Relaxed structures from a DFT study of the reaction O-H* + SiMe3(NMe2) → O-SiMe3* + HNMe2 (first ligand exchange) on Ge(100)-(2×1), with one OH and one H on each dimer, and every OH on the same side of the row

They can include metastable forms and reference structures, such as a clean host or a free molecule. Learned potentials proposed many of the starting structures, and made any amorphous part.

A slab (C3Ge56H32O4Si), relaxed in r2SCAN+rVV10 with the first 32 atoms held:
96
Lattice="11.3135 0 0 0 11.3135 0 0 0 30" pbc="T T F"
H 3.678 0.85 6.012
H 9.329 0.845 6
H 4.81 1.982 6.005
H 10.466 1.981 6.005
H 0.845 3.673 6
H 6.507 3.678 6.011
H 1.98 4.81 6.005
H 7.639 4.81 6.005
H 3.673 6.502 6
H 9.335 6.507 6.012
H 4.809 7.638 6.005
H 10.467 7.639 6.005
H 0.85 9.335 6.012
H 6.502 9.33 6
H 1.982 10.467 6.005
H 7.637 10.466 6.005
Ge 2.828 0 6.94
Ge 8.485 0 6.94
Ge 0 2.828 6.94
Ge 5.657 2.828 6.94
Ge 2.828 5.657 6.94
Ge 8.485 5.657 6.94
Ge 0 8.485 6.94
Ge 5.657 8.485 6.94
Ge 1.414 1.414 8.354
Ge 7.071 1.414 8.354
Ge 4.243 4.243 8.354
Ge 9.899 4.243 8.354
Ge 1.414 7.071 8.354
Ge 7.071 7.071 8.354
Ge 4.243 9.899 8.354
Ge 9.899 9.899 8.354
Ge 11.291 0.018 9.762
Ge 8.5 2.799 9.759
Ge 2.809 2.852 9.76
Ge 0.026 5.645 9.759
Ge 5.634 5.676 9.761
Ge 2.839 8.46 9.76
Ge 8.466 8.509 9.761
Ge 5.685 11.3 9.758
Ge 4.258 1.428 11.089
Ge 7.061 4.229 11.088
Ge 9.916 7.09 11.091
Ge 1.401 9.889 11.097
Ge 1.417 4.25 11.247
Ge 4.232 7.065 11.247
Ge 9.89 1.403 11.252
Ge 7.079 9.909 11.25
Ge 8.52 5.627 12.41
Ge 2.863 11.287 12.418
Ge 5.647 2.842 12.496
Ge 11.294 8.507 12.51
Ge 11.311 2.827 12.679
Ge 2.821 5.659 12.724
Ge 5.652 8.491 12.675
Ge 8.485 11.311 12.738
Ge 1.506 1.328 13.912
Ge 7.161 6.986 13.895
Ge 6.991 1.489 14.032
Ge 9.84 4.31 13.998
Ge 1.335 7.148 14.029
Ge 4.183 9.967 14.004
Ge 4.291 4.181 14.071
Ge 9.95 9.839 14.11
Ge 6.238 5.165 15.212
Ge 0.601 10.819 15.249
Ge 5.136 0.507 15.284
Ge 3.326 2.256 15.252
Ge 7.977 3.358 15.261
Ge 10.797 6.158 15.28
Ge 8.972 7.889 15.257
Ge 2.334 8.998 15.275
H 5.496 0.123 16.728
H 8.34 3.056 16.724
H 11.15 5.77 16.724
H 2.723 8.646 16.719
O 6.025 5.922 16.844
O 0.429 0.227 16.879
O 2.763 2.667 16.907
O 8.362 8.212 16.913
H 8.702 10.757 17.04
H 7.632 7.604 17.108
H 2.054 2.057 17.157
H 5.606 5.331 17.478
H 8.849 1.073 17.727
H 10.958 8.622 17.719
C 9.058 0.015 17.901
Si 10.873 11.056 18.212
C 11.225 9.26 18.566
H 0.966 9.098 18.799
H 8.46 11.002 18.756
H 11.294 1.885 19.373
H 10.632 8.908 19.415
C 0.162 0.83 19.598
H 1.234 0.702 19.763
H 10.965 0.6 20.536

A slab (C3Ge56H32O4Si), relaxed in r2SCAN+rVV10 with the first 32 atoms held:
96
Lattice="11.3135 0 0 0 11.3135 0 0 0 30" pbc="T T F"
H 3.678 0.85 6.012
H 9.329 0.845 6
H 4.81 1.982 6.005
H 10.466 1.981 6.005
H 0.845 3.673 6
H 6.507 3.678 6.011
H 1.98 4.81 6.005
H 7.639 4.81 6.005
H 3.673 6.502 6
H 9.335 6.507 6.012
H 4.809 7.638 6.005
H 10.467 7.639 6.005
H 0.85 9.335 6.012
H 6.502 9.33 6
H 1.982 10.467 6.005
H 7.637 10.466 6.005
Ge 2.828 0 6.94
Ge 8.485 0 6.94
Ge 0 2.828 6.94
Ge 5.657 2.828 6.94
Ge 2.828 5.657 6.94
Ge 8.485 5.657 6.94
Ge 0 8.485 6.94
Ge 5.657 8.485 6.94
Ge 1.414 1.414 8.354
Ge 7.071 1.414 8.354
Ge 4.243 4.243 8.354
Ge 9.899 4.243 8.354
Ge 1.414 7.071 8.354
Ge 7.071 7.071 8.354
Ge 4.243 9.899 8.354
Ge 9.899 9.899 8.354
Ge 11.291 0.018 9.762
Ge 8.499 2.799 9.759
Ge 2.809 2.852 9.76
Ge 0.026 5.645 9.759
Ge 5.634 5.676 9.761
Ge 2.838 8.46 9.761
Ge 8.466 8.509 9.761
Ge 5.685 11.301 9.759
Ge 4.258 1.428 11.09
Ge 7.06 4.228 11.089
Ge 9.916 7.09 11.091
Ge 1.4 9.888 11.098
Ge 1.418 4.25 11.247
Ge 4.231 7.064 11.248
Ge 9.89 1.403 11.252
Ge 7.079 9.91 11.25
Ge 8.521 5.626 12.409
Ge 2.863 11.287 12.419
Ge 5.645 2.843 12.5
Ge 11.294 8.506 12.511
Ge 11.311 2.828 12.679
Ge 2.821 5.659 12.728
Ge 5.651 8.491 12.674
Ge 8.485 11.311 12.739
Ge 1.507 1.329 13.91
Ge 7.162 6.986 13.891
Ge 6.991 1.488 14.034
Ge 9.841 4.311 13.999
Ge 1.334 7.149 14.031
Ge 4.183 9.966 14.005
Ge 4.29 4.181 14.08
Ge 9.949 9.838 14.112
Ge 6.241 5.168 15.212
Ge 0.602 10.821 15.247
Ge 5.137 0.505 15.286
Ge 3.326 2.251 15.256
Ge 7.978 3.358 15.262
Ge 10.794 6.16 15.282
Ge 8.968 7.889 15.259
Ge 2.334 8.999 15.277
H 5.495 0.122 16.73
H 8.341 3.057 16.725
H 11.147 5.772 16.726
H 2.722 8.649 16.721
O 6.043 5.936 16.841
O 0.422 0.23 16.875
O 2.764 2.645 16.915
O 8.348 8.205 16.914
H 8.699 10.782 17.001
H 7.621 7.592 17.098
H 2.052 2.033 17.155
H 5.65 5.344 17.491
H 8.836 1.077 17.737
H 10.94 8.619 17.681
C 9.046 0.014 17.882
Si 10.86 11.048 18.2
C 11.208 9.248 18.536
H 8.441 10.975 18.722
H 0.949 9.081 18.766
H 11.28 1.863 19.385
H 10.613 8.887 19.379
C 0.145 0.806 19.6
H 1.216 0.674 19.767
H 10.945 0.567 20.534
